Relaxed surfaces of PtNiO2 (R-3m)

Miller indices refer to the conventional cell with roughly a = 2.9 Å, c = 18.1 Å. A slab's termination, or an adsorbate's site, needn't be the most stable one. Unless it was free, the lattice is the bulk crystal's, which may come from another functional.

A (0001) slab (4 Ni, 8 O and 4 Pt atoms, net moment 4.1 μB), relaxed in r2SCAN:
16
Lattice="2.8681 0 0 0 4.9677 0 0 0 26.1716" pbc="T T F"
Ni 0 4.888 7.632
O 1.434 0.903 8.111
O 0 3.265 8.182
Pt 1.434 0.855 10.094
Pt 0 3.301 10.088
O 1.434 0.835 12.068
O 0 3.315 12.068
Ni 0 1.655 13.088
Ni 1.434 4.141 13.084
O 1.434 2.48 14.104
O 0 4.961 14.103
Pt 1.434 2.495 16.084
Pt 0 4.94 16.077
O 1.434 2.53 17.989
O 0 4.893 18.06
Ni 1.434 0.908 18.54

A (0001) slab with H2O added as an adsorbate (2 H, 16 Ni, 33 O and 16 Pt atoms, net moment 16.8 μB), relaxed in r2SCAN with the first 36 atoms held:
67
Lattice="5.7362 4.9677 0 -5.7362 4.9677 0 0 0 26.1716" pbc="T T F"
Ni -2.868 4.888 6.382
Ni 0 4.888 6.382
Ni 2.868 4.888 6.382
Ni 0 9.855 6.382
O -2.868 3.265 6.932
O 0 3.265 6.932
O 2.868 3.265 6.932
O -4.302 5.87 6.861
O -1.434 5.87 6.861
O 1.434 5.87 6.861
O 4.302 5.87 6.861
O 0 8.233 6.932
Pt -2.868 3.301 8.838
Pt 0 3.301 8.838
Pt 2.868 3.301 8.838
Pt -4.302 5.823 8.844
Pt -1.434 5.823 8.844
Pt 1.434 5.823 8.844
Pt 4.302 5.823 8.844
Pt 0 8.269 8.838
O -2.868 3.315 10.818
O 0 3.315 10.818
O 2.868 3.315 10.818
O -4.302 5.803 10.818
O -1.434 5.803 10.818
O 1.434 5.803 10.818
O 4.302 5.803 10.818
O 0 8.283 10.818
Ni 0 1.655 11.838
Ni -4.302 4.141 11.834
Ni -1.434 4.141 11.834
Ni 1.434 4.141 11.834
Ni 4.302 4.141 11.834
Ni -2.868 6.623 11.838
Ni 0 6.623 11.838
Ni 2.868 6.623 11.838
O 0.001 4.961 12.845
O 2.87 4.962 12.843
O -1.426 2.489 12.85
O 1.432 2.479 12.864
O -2.871 4.964 12.853
O 1.433 7.438 12.87
O -1.443 7.454 12.856
O 0.006 9.929 12.855
Pt -1.43 2.536 14.83
Pt 1.428 2.497 14.85
Pt -2.877 4.929 14.827
Pt 0.008 4.964 14.815
Pt 2.891 4.977 14.811
Pt 1.432 7.372 14.846
Pt -1.457 7.485 14.836
Pt 0.019 9.872 14.83
O -1.429 2.584 16.743
O 1.43 7.317 16.733
O -1.467 7.52 16.748
O 1.421 2.509 16.803
O -2.862 4.856 16.809
O -0.008 4.927 16.773
O 2.941 4.958 16.766
O 0.01 9.786 16.817
Ni -1.447 5.889 17.248
Ni 4.381 5.924 17.22
Ni -4.305 5.811 17.309
Ni 1.462 5.764 17.539
H 1.333 3.53 18.079
O 1.46 4.196 18.825
H 2.367 4.031 19.104

A (0001) slab with NH3 added as an adsorbate (3 H, 1 N, 16 Ni, 32 O and 16 Pt atoms, net moment 16.8 μB), relaxed in r2SCAN with the first 36 atoms held:
68
Lattice="5.7362 4.9677 0 -5.7362 4.9677 0 0 0 26.1716" pbc="T T F"
Ni -2.868 4.888 6.382
Ni 0 4.888 6.382
Ni 2.868 4.888 6.382
Ni 0 9.855 6.382
O -2.868 3.265 6.932
O 0 3.265 6.932
O 2.868 3.265 6.932
O -4.302 5.87 6.861
O -1.434 5.87 6.861
O 1.434 5.87 6.861
O 4.302 5.87 6.861
O 0 8.233 6.932
Pt -2.868 3.301 8.838
Pt 0 3.301 8.838
Pt 2.868 3.301 8.838
Pt -4.302 5.823 8.844
Pt -1.434 5.823 8.844
Pt 1.434 5.823 8.844
Pt 4.302 5.823 8.844
Pt 0 8.269 8.838
O -2.868 3.315 10.818
O 0 3.315 10.818
O 2.868 3.315 10.818
O -4.302 5.803 10.818
O -1.434 5.803 10.818
O 1.434 5.803 10.818
O 4.302 5.803 10.818
O 0 8.283 10.818
Ni 0 1.655 11.838
Ni -4.302 4.141 11.834
Ni -1.434 4.141 11.834
Ni 1.434 4.141 11.834
Ni 4.302 4.141 11.834
Ni -2.868 6.623 11.838
Ni 0 6.623 11.838
Ni 2.868 6.623 11.838
O -2.869 4.962 12.847
O 0 9.929 12.847
O -1.443 2.488 12.853
O 1.434 2.471 12.867
O 0.003 4.962 12.854
O 2.865 4.962 12.854
O 1.434 7.447 12.859
O -1.426 7.455 12.854
Pt 0.001 0.004 14.818
Pt 1.434 2.413 14.839
Pt -1.449 2.527 14.834
Pt 0.009 4.915 14.829
Pt 2.858 4.913 14.829
Pt -2.873 4.971 14.819
Pt -1.419 7.494 14.834
Pt 1.434 7.457 14.844
O 1.434 2.358 16.722
O -1.456 2.568 16.749
O -1.412 7.533 16.749
O -0.003 4.836 16.815
O 2.868 4.832 16.815
O -2.851 4.944 16.779
O 5.712 4.946 16.777
O 1.433 7.466 16.781
Ni -1.402 5.898 17.222
Ni 4.263 5.901 17.22
Ni 1.434 5.814 17.287
Ni -4.306 5.804 17.584
H 1.427 8.533 18.249
N -4.313 4.329 18.945
H -3.494 4.231 19.532
H 0.595 9.2 19.519

A (0001) slab (16 Ni, 32 O and 16 Pt atoms, net moment 16.8 μB), relaxed in r2SCAN with the first 36 atoms held:
64
Lattice="5.7362 4.9677 0 -5.7362 4.9677 0 0 0 26.1716" pbc="T T F"
Ni -2.868 4.888 6.382
Ni 0 4.888 6.382
Ni 2.868 4.888 6.382
Ni 0 9.855 6.382
O -2.868 3.265 6.932
O 0 3.265 6.932
O 2.868 3.265 6.932
O -4.302 5.87 6.861
O -1.434 5.87 6.861
O 1.434 5.87 6.861
O 4.302 5.87 6.861
O 0 8.233 6.932
Pt -2.868 3.301 8.838
Pt 0 3.301 8.838
Pt 2.868 3.301 8.838
Pt -4.302 5.823 8.844
Pt -1.434 5.823 8.844
Pt 1.434 5.823 8.844
Pt 4.302 5.823 8.844
Pt 0 8.269 8.838
O -2.868 3.315 10.818
O 0 3.315 10.818
O 2.868 3.315 10.818
O -4.302 5.803 10.818
O -1.434 5.803 10.818
O 1.434 5.803 10.818
O 4.302 5.803 10.818
O 0 8.283 10.818
Ni 0 1.655 11.838
Ni -4.302 4.141 11.834
Ni -1.434 4.141 11.834
Ni 1.434 4.141 11.834
Ni 4.302 4.141 11.834
Ni -2.868 6.623 11.838
Ni 0 6.623 11.838
Ni 2.868 6.623 11.838
O -1.435 2.481 12.854
O 1.434 2.481 12.853
O -2.868 4.961 12.853
O 0 4.961 12.854
O 2.868 4.961 12.854
O -1.433 7.449 12.854
O 1.434 7.448 12.854
O 0 9.929 12.853
Pt -1.433 2.494 14.834
Pt 1.434 2.494 14.834
Pt -2.868 4.941 14.828
Pt 0.001 4.94 14.829
Pt 2.867 4.939 14.829
Pt -1.435 7.462 14.834
Pt 1.434 7.464 14.834
Pt 0 9.908 14.828
O -1.431 2.527 16.741
O 1.435 2.53 16.74
O -1.435 7.494 16.741
O 1.435 7.498 16.741
O -2.869 4.893 16.811
O 0.003 4.888 16.811
O 2.865 4.887 16.811
O 0 9.86 16.811
Ni -4.303 5.875 17.292
Ni -1.43 5.872 17.29
Ni 1.434 5.875 17.292
Ni 4.298 5.873 17.29
